Relaxed structures from a DFT study of C on Si's site near the interface of SiO2 on 4H-SiC(1-100)

They can include metastable forms and reference structures, such as a clean host or a free molecule. Learned potentials proposed many of the starting structures, and made any amorphous part.

A periodic cell (C81H4O69Si111, charge -2), relaxed in r2SCAN:
265
Lattice="12.3112 0 0 0 10.0772 0 -0.1149 0.7693 25.09" pbc="T T T"
Si 7.62 5.162 0.195
Si 4.523 5.271 0.184
C 7.761 7.061 0.206
C 1.492 7.179 0.24
C 4.608 7.187 0.151
H 3.028 10.033 0.175
Si 1.471 5.288 0.327
Si 10.739 5.137 0.362
C 10.744 7.029 0.371
C 6.066 4.571 1.048
Si 3.018 2.778 1.139
C 9.144 4.535 1.132
Si 3.062 7.762 1.139
Si 6.166 7.768 1.063
Si 12.283 2.647 1.174
Si 6.086 2.689 1.15
Si 9.176 2.695 1.242
C 12.292 4.53 1.178
C 3.027 4.67 1.184
Si 9.215 7.753 1.203
Si 12.28 7.757 1.193
C 3.037 9.631 1.198
C 9.186 9.649 1.182
C 12.229 9.633 1.195
C 6.164 9.651 1.16
Si 4.588 0.197 2.032
C 1.516 2.086 2.043
C 4.54 2.098 2.016
Si 1.492 0.192 2.054
Si 7.656 0.188 2.102
Si 10.719 0.178 2.107
C 7.621 2.086 2.081
C 10.731 2.075 2.084
C 6.158 7.116 2.85
Si 6.115 5.222 2.874
Si 9.172 5.212 2.922
C 3.062 7.134 2.914
C 9.215 7.103 2.946
C 12.295 7.099 2.942
Si 12.286 5.202 2.957
Si 3.045 5.251 2.953
Si 1.504 2.707 3.838
Si 4.56 2.71 3.819
Si 7.639 2.705 3.85
C 4.586 4.6 3.81
C 7.637 4.59 3.811
C 10.726 4.589 3.82
Si 1.524 7.745 3.827
Si 7.674 7.734 3.811
Si 10.753 7.731 3.837
Si 4.607 7.755 3.784
C 1.499 9.633 3.825
C 4.592 9.638 3.805
C 7.665 9.622 3.85
Si 10.73 2.703 3.852
C 1.515 4.594 3.851
C 10.734 9.616 3.855
Si 3.051 0.18 4.709
Si 6.114 0.189 4.716
Si 9.205 0.177 4.74
Si 12.273 0.185 4.728
C 3.03 2.078 4.714
C 6.096 2.079 4.705
C 9.186 2.074 4.726
C 12.268 2.079 4.72
Si 1.513 5.22 5.636
Si 4.592 5.223 5.595
Si 7.655 5.22 5.604
Si 10.742 5.22 5.602
C 1.524 7.113 5.602
C 4.611 7.119 5.569
C 7.679 7.111 5.583
C 10.761 7.111 5.606
Si 3.033 2.705 6.485
Si 6.111 2.703 6.473
Si 9.198 2.704 6.496
Si 12.264 2.705 6.492
C 3.068 4.592 6.523
C 6.108 4.587 6.496
C 9.207 4.591 6.485
C 12.271 4.591 6.506
Si -0.015 7.74 6.502
Si 3.066 7.744 6.477
Si 6.15 7.745 6.472
Si 9.215 7.744 6.486
C -0.028 9.627 6.498
C 3.052 9.63 6.484
C 6.131 9.631 6.484
C 9.217 9.628 6.503
C 1.483 2.072 7.368
C 4.576 2.088 7.356
C 7.653 2.07 7.359
C 10.736 2.085 7.408
Si 1.51 10.25 7.376
Si 7.676 10.25 7.371
Si 4.587 10.255 7.364
Si 10.748 10.266 7.392
C 6.166 7.112 8.235
Si 3.071 5.229 8.315
Si 6.121 5.231 8.269
Si 9.22 5.228 8.257
Si 12.27 5.226 8.283
C -0.024 7.113 8.286
C 3.073 7.112 8.261
C 9.231 7.116 8.264
Si 1.485 2.69 9.133
Si 4.587 2.722 9.113
Si 7.658 2.698 9.121
C 1.498 4.579 9.149
C 7.666 4.584 9.083
Si 1.525 7.746 9.136
Si 4.639 7.677 9.141
Si 7.69 7.753 9.134
C 4.605 9.575 9.134
C 7.692 9.63 9.146
Si 10.745 2.713 9.194
C 10.734 4.602 9.221
Si 10.749 7.75 9.178
C 1.507 9.625 9.158
C 10.763 9.637 9.178
C 4.615 4.649 9.333
C 3.049 2.03 9.911
C 6.101 2.042 9.945
C 9.187 2.084 10.033
Si 3.068 10.213 10
Si 6.136 10.234 9.99
Si 9.218 10.279 10.044
C -0.021 2.092 10.113
Si -0.012 10.265 10.083
Si 7.616 5.235 10.807
Si 1.548 5.235 10.892
C 4.627 5.215 10.918
C 4.674 6.903 10.908
C 1.541 7.119 10.924
C 7.705 7.125 10.923
Si 10.72 5.258 11.021
C 10.733 7.151 10.996
Si 3.078 2.727 11.579
C 3.234 4.654 11.638
Si 6.033 2.69 11.661
C 6.063 4.59 11.717
Si 3.151 7.646 11.748
Si 9.19 2.695 11.8
C 9.083 4.57 11.769
Si 6.174 7.728 11.807
Si -0.005 7.762 11.8
C 3.107 9.527 11.778
C 6.133 9.621 11.754
C 9.229 9.697 11.838
Si -0.004 2.751 11.915
C -0.007 4.643 11.915
Si 9.194 7.816 11.864
C -0.002 9.626 11.888
C 1.644 2.065 12.625
C 4.521 2.062 12.575
C 7.561 2.134 12.603
Si 4.607 10.245 12.636
Si 7.633 10.327 12.646
C 10.735 2.093 12.716
Si 1.599 10.219 12.651
Si 10.77 10.292 12.779
O 8.581 4.983 13.116
O 3.349 6.936 13.238
O -0.017 7.099 13.311
Si 7.021 4.497 13.447
Si 3.101 5.333 13.382
O 6.416 7.463 13.453
O 9.01 7.57 13.51
Si 0.151 5.498 13.579
H 10.676 2.476 13.744
O 7.203 2.884 13.836
O 2.144 2.503 13.95
Si 3.789 2.745 14.103
O 1.652 5.212 14.098
H 4.643 9.818 14.054
O 1.747 9.739 14.206
O 7.614 9.721 14.175
O 4.051 4.372 14.303
Si 7.678 8.091 14.31
O 10.832 9.846 14.371
O 6.581 5.146 14.833
O 11.469 5.09 14.797
O 4.219 2.069 15.488
Si 1.779 9.014 15.637
O 2.81 7.753 15.734
O 7.669 7.815 15.914
Si 11.204 9.416 15.883
O 0.257 8.53 15.953
O 11.055 3.1 16.447
Si 11.377 4.687 16.353
Si 6.112 5.163 16.364
O 5.087 6.417 16.499
O 9.979 8.675 16.61
O 2.293 10.108 16.739
O 11.533 0.613 16.812
Si 3.991 7.536 16.833
Si 4.214 2.839 16.906
O 5.5 3.789 16.968
O 2.972 3.861 17.091
O 0.478 4.935 17.149
O 10.159 5.454 17.077
O 4.633 9.033 17.108
O 7.46 5.25 17.206
Si 8.518 8.347 17.22
Si 11.718 2.036 17.469
O 0.956 2.424 17.73
Si 3.591 10.16 17.717
Si 1.557 3.928 17.845
O 4.184 1.58 17.937
Si 8.818 5.526 17.983
O 7.787 9.632 17.951
O 3.233 7.12 18.212
O 8.681 7.132 18.323
O 11.038 2.154 18.924
O 8.898 4.36 19.129
O 3.177 9.609 19.189
O 1.836 4.334 19.382
Si 8.024 10.2 19.489
Si 3.329 8.028 19.554
O 9.598 9.795 19.614
O 7.893 1.787 19.765
O 4.819 7.786 20.121
Si 8.559 3.254 20.304
O 11.701 8.166 20.341
Si 11.282 2.167 20.528
O 2.088 7.615 20.474
O 7.014 9.317 20.459
Si 10.675 9.377 20.745
Si 1.215 4.345 20.878
O 11.54 0.649 21.036
O 0.201 3.091 21.004
O 0.394 5.743 21.047
O 9.904 2.797 21.09
Si 0.614 7.352 21.077
Si 6.104 8.071 21.062
O 6.92 6.674 21.221
O 7.777 4.188 21.412
O 9.677 8.977 21.937
O 2.434 4.145 21.951
Si 7.791 5.653 22.159
O 9.231 6.435 22.32
O 5.47 8.345 22.512
O 0.618 7.904 22.576
Si 9.37 7.891 23.07
O 2.93 8.97 23.114
Si 2.732 4.51 23.509
Si 4.469 8.927 23.624
O 4.08 5.424 23.748
O 7.301 5.471 23.7
Si 1.403 8.793 23.663
O 0.754 10.303 23.682
O 4.967 10.492 23.73
O 7.64 0.902 23.855
O 10.484 0.871 23.889
O 1.441 5.421 23.905
O 7.989 8.243 23.888
H 10.672 5.503 24.034
O 10.65 8.118 24.038
Si 11.972 1.033 24.578
Si 6.168 1.113 24.567
Si 9.061 1.202 24.615
O 2.847 3.256 24.571
O -0.104 2.653 24.774
O 5.95 2.722 24.754
O 9.068 2.824 24.825

A periodic cell (C81H4O69Si111, charge -2), relaxed in r2SCAN:
265
Lattice="12.3112 0 0 0 10.0772 0 -0.1149 0.7693 25.09" pbc="T T T"
Si 7.607 5.163 0.187
Si 4.513 5.279 0.185
C 7.744 7.069 0.201
C 1.468 7.181 0.238
C 4.591 7.192 0.153
H 3.021 10.03 0.175
Si 1.458 5.289 0.318
Si 10.72 5.141 0.362
C 10.721 7.033 0.385
Si 6.076 2.691 1.149
Si 3.009 2.781 1.132
C 9.124 4.54 1.137
C 6.059 4.576 1.052
Si 3.038 7.762 1.138
Si 6.145 7.772 1.066
Si 12.27 2.648 1.161
Si 9.158 2.695 1.237
C 12.274 4.533 1.168
C 3.015 4.676 1.184
Si 9.187 7.756 1.213
Si 12.257 7.758 1.194
C 3.024 9.63 1.198
C 12.209 9.636 1.194
C 6.147 9.655 1.166
C 9.166 9.651 1.186
Si 1.477 0.194 2.046
Si 4.572 0.202 2.036
C 1.505 2.086 2.024
C 4.532 2.102 2.008
Si 7.64 0.188 2.109
Si 10.697 0.185 2.106
C 7.609 2.086 2.078
C 10.718 2.079 2.072
Si 6.085 5.217 2.892
Si 9.142 5.211 2.936
C 3.031 7.138 2.919
C 6.123 7.116 2.859
C 12.252 7.101 2.941
Si 3.021 5.249 2.956
Si 12.249 5.199 2.951
C 9.167 7.108 2.96
Si 1.486 2.707 3.817
Si 4.548 2.711 3.813
Si 10.709 2.702 3.843
C 1.477 4.595 3.823
C 4.561 4.602 3.81
C 7.609 4.596 3.824
C 10.692 4.59 3.815
Si 1.482 7.747 3.825
Si 7.624 7.733 3.85
Si 10.711 7.731 3.848
Si 4.58 7.752 3.804
C 1.473 9.636 3.814
C 4.572 9.64 3.808
Si 7.621 2.706 3.85
C 7.638 9.622 3.858
C 10.704 9.62 3.854
Si 3.022 0.186 4.704
Si 6.096 0.184 4.737
Si 12.251 0.184 4.723
C 3.017 2.079 4.689
C 6.085 2.082 4.706
C 9.17 2.079 4.724
C 12.253 2.081 4.698
Si 9.172 0.18 4.755
Si 1.464 5.225 5.602
Si 4.556 5.227 5.609
Si 7.606 5.224 5.636
Si 10.688 5.223 5.608
C 1.471 7.121 5.586
C 4.569 7.124 5.584
C 7.613 7.117 5.632
C 10.698 7.115 5.606
Si 3.014 2.708 6.472
Si 6.09 2.716 6.493
Si 9.168 2.705 6.515
Si 12.242 2.708 6.481
C 3.001 4.592 6.455
C 6.069 4.603 6.52
C 9.161 4.594 6.5
C 12.226 4.596 6.474
Si 3.02 7.747 6.475
Si 9.164 7.739 6.522
Si 12.239 7.741 6.492
C 3.017 9.635 6.466
C 6.101 9.626 6.499
C 9.177 9.629 6.514
C 12.246 9.63 6.483
Si 6.074 7.739 6.563
C 1.463 2.079 7.335
C 4.555 2.079 7.325
C 7.627 2.075 7.372
C 10.721 2.087 7.389
Si 1.476 10.265 7.364
Si 4.56 10.262 7.37
Si 7.635 10.26 7.408
Si 10.72 10.265 7.402
Si 3 5.231 8.242
C 2.997 7.118 8.217
Si 9.154 5.222 8.306
Si 12.219 5.225 8.266
C 9.164 7.118 8.287
C 12.224 7.118 8.255
Si 6.046 5.231 8.361
C 6.06 7.121 8.376
Si 1.462 2.706 9.109
Si 4.57 2.714 9.097
C 1.443 4.587 9.094
C 7.616 4.575 9.139
Si 1.47 7.74 9.107
C 1.474 9.632 9.125
C 4.567 9.63 9.111
Si 7.627 2.707 9.162
Si 10.725 2.717 9.189
C 4.476 4.599 9.182
C 10.704 4.604 9.2
Si 7.642 7.742 9.238
Si 10.704 7.742 9.187
C 7.654 9.632 9.173
C 10.735 9.634 9.17
Si 4.462 7.726 9.28
C 3.019 2.043 9.878
C 6.083 2.08 10.018
C 9.182 2.069 10.016
Si 3.042 10.25 9.977
Si 6.095 10.24 10.05
C -0.033 2.1 10.089
Si -0.036 10.275 10.067
Si 9.2 10.269 10.062
C 4.322 5.165 10.631
Si 1.516 5.235 10.854
Si 7.532 5.262 10.893
C 1.547 7.121 10.86
Si 10.733 5.252 11.017
C 7.791 7.149 10.995
C 10.765 7.15 10.982
C 5.573 5.611 11.261
Si 3.287 7.69 11.433
C 3.142 4.587 11.526
Si 3.064 2.707 11.564
C 3.087 9.563 11.724
Si 6.071 2.731 11.795
Si 9.216 2.691 11.785
C 9.164 4.563 11.765
Si 0.031 7.768 11.772
C 6.13 9.565 11.796
Si 0.004 2.762 11.909
C 0.004 4.652 11.895
Si 6.18 7.493 11.907
Si 9.248 7.82 11.89
C 0.003 9.633 11.857
C 9.253 9.691 11.851
C 6.338 4.533 12.137
C 1.634 2.062 12.617
C 4.511 2.059 12.575
Si 1.608 10.221 12.629
Si 4.592 10.236 12.624
C 7.63 2.082 12.66
C 10.758 2.093 12.703
Si 7.646 10.275 12.673
Si 10.79 10.304 12.775
O 3.568 6.943 12.899
O 8.902 4.875 13.203
Si 3.189 5.378 13.201
O -0.019 7.127 13.285
Si 0.223 5.533 13.547
O 9.105 7.563 13.539
Si 7.371 4.388 13.646
O 6.511 7.38 13.573
H 10.68 2.493 13.723
O 2.126 2.565 13.925
O 7.503 2.758 13.974
O 1.764 5.378 13.993
H 4.557 9.797 14.039
Si 3.778 2.814 14.063
O 4.094 4.436 14.202
O 1.748 9.733 14.177
O 7.664 9.679 14.206
Si 7.768 8.053 14.356
O 10.886 9.843 14.362
O 11.603 5.092 14.804
O 6.958 5.045 15.051
O 4.206 2.145 15.456
O 2.892 7.747 15.645
Si 1.831 8.991 15.589
O 0.318 8.499 15.936
Si 11.286 9.421 15.866
O 7.792 7.784 15.968
Si 11.4 4.69 16.342
O 11.109 3.098 16.448
O 5.146 6.404 16.417
Si 6.205 5.167 16.453
O 10.07 8.726 16.647
O 2.345 10.084 16.694
O 11.664 0.62 16.777
Si 4.059 7.53 16.761
Si 4.233 2.872 16.887
O 5.538 3.79 16.989
O 10.105 5.413 16.99
O 3.004 3.913 17.092
O 4.691 9.029 17.063
O 0.467 4.958 17.205
Si 8.625 8.355 17.256
Si 11.789 2.036 17.456
O 7.368 5.359 17.534
O 1.015 2.45 17.745
Si 3.643 10.157 17.664
Si 1.59 3.963 17.847
O 4.207 1.586 17.892
Si 8.868 5.552 18.035
O 7.837 9.622 17.972
O 3.293 7.121 18.15
O 8.857 7.164 18.378
O 11.093 2.114 18.914
O 3.23 9.605 19.142
O 9.035 4.365 19.163
O 1.889 4.361 19.387
Si 3.362 8.023 19.495
Si 8.05 10.211 19.496
O 9.626 9.823 19.641
O 7.925 1.801 19.77
O 4.835 7.777 20.115
Si 8.622 3.256 20.305
O 11.717 8.162 20.329
O 2.108 7.619 20.416
Si 11.329 2.149 20.515
O 7.033 9.326 20.471
Si 10.707 9.38 20.749
Si 1.244 4.349 20.864
O 0.24 3.088 20.988
O 0.421 5.744 21.045
Si 0.643 7.353 21.042
O 9.951 2.765 21.098
Si 6.114 8.077 21.055
O 11.591 10.714 21.052
O 6.937 6.684 21.238
O 7.826 4.192 21.411
O 9.707 8.979 21.946
O 2.455 4.147 21.952
Si 7.813 5.654 22.153
O 9.248 6.439 22.337
O 0.636 7.903 22.549
O 5.47 8.35 22.509
Si 9.379 7.9 23.071
O 2.922 8.975 23.119
Si 2.736 4.51 23.503
Si 4.462 8.927 23.615
O 7.316 5.467 23.7
Si 1.391 8.792 23.651
O 0.741 10.301 23.686
O 4.952 10.493 23.737
O 4.084 5.423 23.758
O 7.623 0.897 23.862
O 10.465 0.868 23.894
O 1.443 5.421 23.902
O 7.994 8.242 23.895
H 10.648 5.5 24.039
O 10.649 8.125 24.055
Si 11.955 1.033 24.572
Si 6.151 1.116 24.568
Si 9.044 1.203 24.614
O 2.846 3.259 24.569
O 5.94 2.726 24.752
O 12.191 2.653 24.763
O 9.05 2.826 24.82

A periodic cell (C81H4O69Si111, charge -1, net moment 1 μB), relaxed in r2SCAN:
265
Lattice="12.3112 0 0 0 10.0772 0 -0.1149 0.7693 25.09" pbc="T T T"
Si 7.631 5.153 0.18
Si 4.536 5.262 0.169
C 7.767 7.058 0.204
C 1.496 7.169 0.238
C 4.612 7.177 0.153
H 3.042 10.012 0.174
Si 10.755 5.13 0.337
Si 1.484 5.277 0.308
C 10.748 7.022 0.369
C 6.083 4.56 1.04
Si 6.104 2.675 1.134
Si 3.033 2.765 1.115
C 9.162 4.526 1.114
Si 3.062 7.746 1.135
Si 6.169 7.756 1.059
Si 12.3 2.636 1.155
Si 9.191 2.682 1.222
C 12.302 4.521 1.161
C 3.04 4.66 1.172
Si 9.22 7.743 1.201
Si 12.286 7.746 1.187
C 3.049 9.613 1.198
C 6.174 9.639 1.159
C 9.199 9.638 1.178
C 12.239 9.624 1.191
Si 1.505 0.178 2.044
Si 4.599 0.185 2.025
C 1.533 2.07 2.021
C 4.557 2.083 1.993
Si 7.671 0.173 2.093
Si 10.729 0.172 2.099
C 7.641 2.069 2.06
C 10.748 2.067 2.069
Si 3.049 5.23 2.942
Si 6.117 5.198 2.871
Si 9.188 5.195 2.909
Si 12.284 5.184 2.94
C 3.059 7.119 2.917
C 6.155 7.098 2.851
C 9.214 7.092 2.946
C 12.289 7.086 2.94
Si 1.518 2.689 3.811
Si 4.576 2.688 3.794
Si 7.656 2.689 3.826
Si 10.746 2.689 3.837
C 1.506 4.578 3.818
C 4.591 4.579 3.788
C 7.657 4.576 3.782
C 10.732 4.576 3.812
Si 1.518 7.728 3.829
Si 4.608 7.73 3.79
Si 7.669 7.717 3.817
Si 10.752 7.716 3.841
C 1.504 9.617 3.819
C 4.601 9.618 3.802
C 7.674 9.605 3.845
C 10.741 9.606 3.853
Si 3.054 0.162 4.704
Si 6.127 0.164 4.714
Si 9.207 0.167 4.738
Si 12.286 0.169 4.726
C 3.046 2.056 4.686
C 6.119 2.056 4.679
C 9.204 2.065 4.715
C 12.286 2.067 4.708
Si 1.504 5.203 5.599
Si 4.591 5.196 5.577
Si 7.663 5.203 5.575
Si 10.739 5.21 5.603
C 1.512 7.099 5.605
C 4.602 7.098 5.571
C 7.672 7.096 5.589
C 10.749 7.101 5.612
C 3.033 4.571 6.444
C 6.14 4.567 6.426
Si -0.029 2.695 6.489
Si 3.053 2.682 6.464
Si 6.118 2.681 6.455
Si 9.207 2.694 6.496
C 9.206 4.582 6.483
C 12.271 4.583 6.498
Si -0.025 7.727 6.507
Si 3.064 7.711 6.493
Si 6.134 7.713 6.488
Si 9.207 7.728 6.497
C -0.028 9.617 6.499
C 3.046 9.598 6.479
C 6.138 9.599 6.481
C 9.215 9.618 6.506
C 4.59 2.01 7.306
C 1.502 2.066 7.356
C 7.663 2.065 7.352
C 10.751 2.079 7.397
Si 1.514 10.249 7.379
Si 4.592 10.207 7.367
Si 7.668 10.25 7.377
Si 10.753 10.257 7.399
Si 6.08 5.175 8.224
Si -0.036 5.216 8.293
Si 3.087 5.175 8.255
Si 9.194 5.218 8.273
C -0.032 7.112 8.294
C 3.062 7.081 8.271
C 6.148 7.08 8.253
C 9.21 7.114 8.276
Si 4.593 2.732 9.04
C 4.59 4.528 8.982
Si 1.506 2.694 9.131
Si 7.649 2.705 9.125
C 1.509 4.58 9.149
C 7.638 4.587 9.099
C 7.678 9.627 9.15
Si 10.752 2.713 9.19
C 10.727 4.605 9.214
Si 4.624 7.602 9.204
Si 1.531 7.734 9.153
Si 7.666 7.74 9.157
Si 10.734 7.746 9.188
C 4.599 9.541 9.154
C 1.509 9.623 9.158
C 10.758 9.636 9.179
C 3.07 2.041 9.91
C 6.096 2.066 9.954
C 9.192 2.085 10.024
Si 3.076 10.22 10.013
Si 6.119 10.254 10.002
Si 9.214 10.28 10.046
C -0.009 2.098 10.104
Si -0.015 10.273 10.082
Si 7.565 5.26 10.838
Si 1.593 5.261 10.907
C 1.54 7.145 10.937
Si 10.72 5.269 11.02
C 7.677 7.151 10.951
C 10.72 7.164 11.004
C 4.677 6.922 11.09
C 4.676 5.394 11.493
Si 3.105 2.773 11.582
Si 6.018 2.747 11.682
Si 9.193 2.715 11.793
C 9.072 4.591 11.769
C 3.244 4.701 11.753
Si 3.12 7.692 11.825
Si -0.011 7.772 11.814
C 3.091 9.569 11.8
C 6.131 9.666 11.774
C 9.217 9.715 11.841
Si 0.005 2.777 11.912
C 0.004 4.666 11.915
C 6.047 4.658 11.868
Si 6.172 7.785 11.875
Si 9.179 7.832 11.88
C -0.009 9.643 11.89
C 1.653 2.108 12.62
C 4.524 2.105 12.601
C 7.564 2.172 12.611
C 10.738 2.118 12.707
Si 1.59 10.259 12.671
Si 4.597 10.294 12.656
Si 7.633 10.362 12.665
Si 10.763 10.319 12.781
O 8.644 4.979 13.143
O 3.2 6.992 13.32
O -0.041 7.109 13.318
Si 7.096 4.495 13.532
Si 3.031 5.373 13.484
O 6.412 7.506 13.508
O 9 7.595 13.524
Si 0.117 5.507 13.605
H 10.676 2.505 13.733
O 2.133 2.543 13.946
O 7.274 2.876 13.879
Si 3.774 2.798 14.127
H 4.627 9.844 14.066
O 1.585 5.222 14.206
O 1.724 9.787 14.223
O 7.624 9.758 14.191
Si 7.684 8.128 14.348
O 4.025 4.422 14.376
O 10.814 9.862 14.363
O 11.393 5.096 14.783
O 6.672 5.146 14.921
O 4.195 2.095 15.502
Si 1.758 9.052 15.656
O 2.786 7.794 15.762
O 7.671 7.845 15.945
O 0.239 8.553 15.949
Si 11.19 9.442 15.881
Si 11.312 4.707 16.347
Si 6.09 5.198 16.416
O 10.999 3.12 16.46
O 5.063 6.455 16.467
O 9.972 8.706 16.617
O 11.523 0.644 16.796
Si 3.979 7.574 16.843
O 2.264 10.144 16.761
Si 4.174 2.874 16.918
O 5.461 3.821 16.99
O 10.078 5.473 17.042
O 2.929 3.898 17.072
O 0.413 4.965 17.143
O 4.613 9.074 17.12
Si 8.524 8.377 17.25
O 7.367 5.326 17.358
Si 11.687 2.061 17.469
O 0.921 2.462 17.72
Si 3.565 10.194 17.736
Si 1.513 3.968 17.825
O 4.14 1.62 17.956
Si 8.791 5.563 18.022
O 7.781 9.66 17.968
O 3.245 7.137 18.228
O 8.708 7.175 18.362
O 11.021 2.152 18.933
O 8.925 4.384 19.153
O 3.162 9.629 19.206
O 1.808 4.372 19.362
Si 8.024 10.224 19.502
Si 3.327 8.049 19.566
O 9.597 9.813 19.625
O 7.898 1.808 19.779
O 4.815 7.816 20.145
Si 8.573 3.268 20.312
O 11.698 8.174 20.347
Si 11.284 2.174 20.532
O 2.087 7.622 20.485
O 7.019 9.338 20.479
Si 10.677 9.39 20.747
Si 1.21 4.356 20.862
O 11.543 0.656 21.049
O 0.209 3.094 21
O 9.911 2.806 21.108
O 0.386 5.748 21.059
Si 0.61 7.355 21.075
Si 6.113 8.085 21.066
O 6.935 6.689 21.22
O 7.781 4.195 21.42
O 2.444 4.152 21.927
O 9.678 8.988 21.944
Si 7.8 5.661 22.149
O 9.243 6.437 22.329
O 5.497 8.335 22.533
O 0.611 7.899 22.581
Si 9.379 7.896 23.066
O 2.939 8.949 23.113
Si 2.747 4.502 23.482
Si 4.476 8.916 23.621
O 4.099 5.41 23.741
O 7.314 5.474 23.696
Si 1.41 8.783 23.654
O 0.776 10.298 23.686
O 4.965 10.483 23.739
O 7.649 0.882 23.856
O 10.497 0.855 23.887
O 1.46 5.416 23.892
O 8.001 8.234 23.9
H 10.696 5.494 24.013
O 10.655 8.123 24.043
Si 11.985 1.024 24.567
Si 6.175 1.101 24.558
Si 9.073 1.189 24.602
O 2.86 3.25 24.55
O 5.966 2.712 24.739
O -0.094 2.644 24.76
O 9.085 2.812 24.807
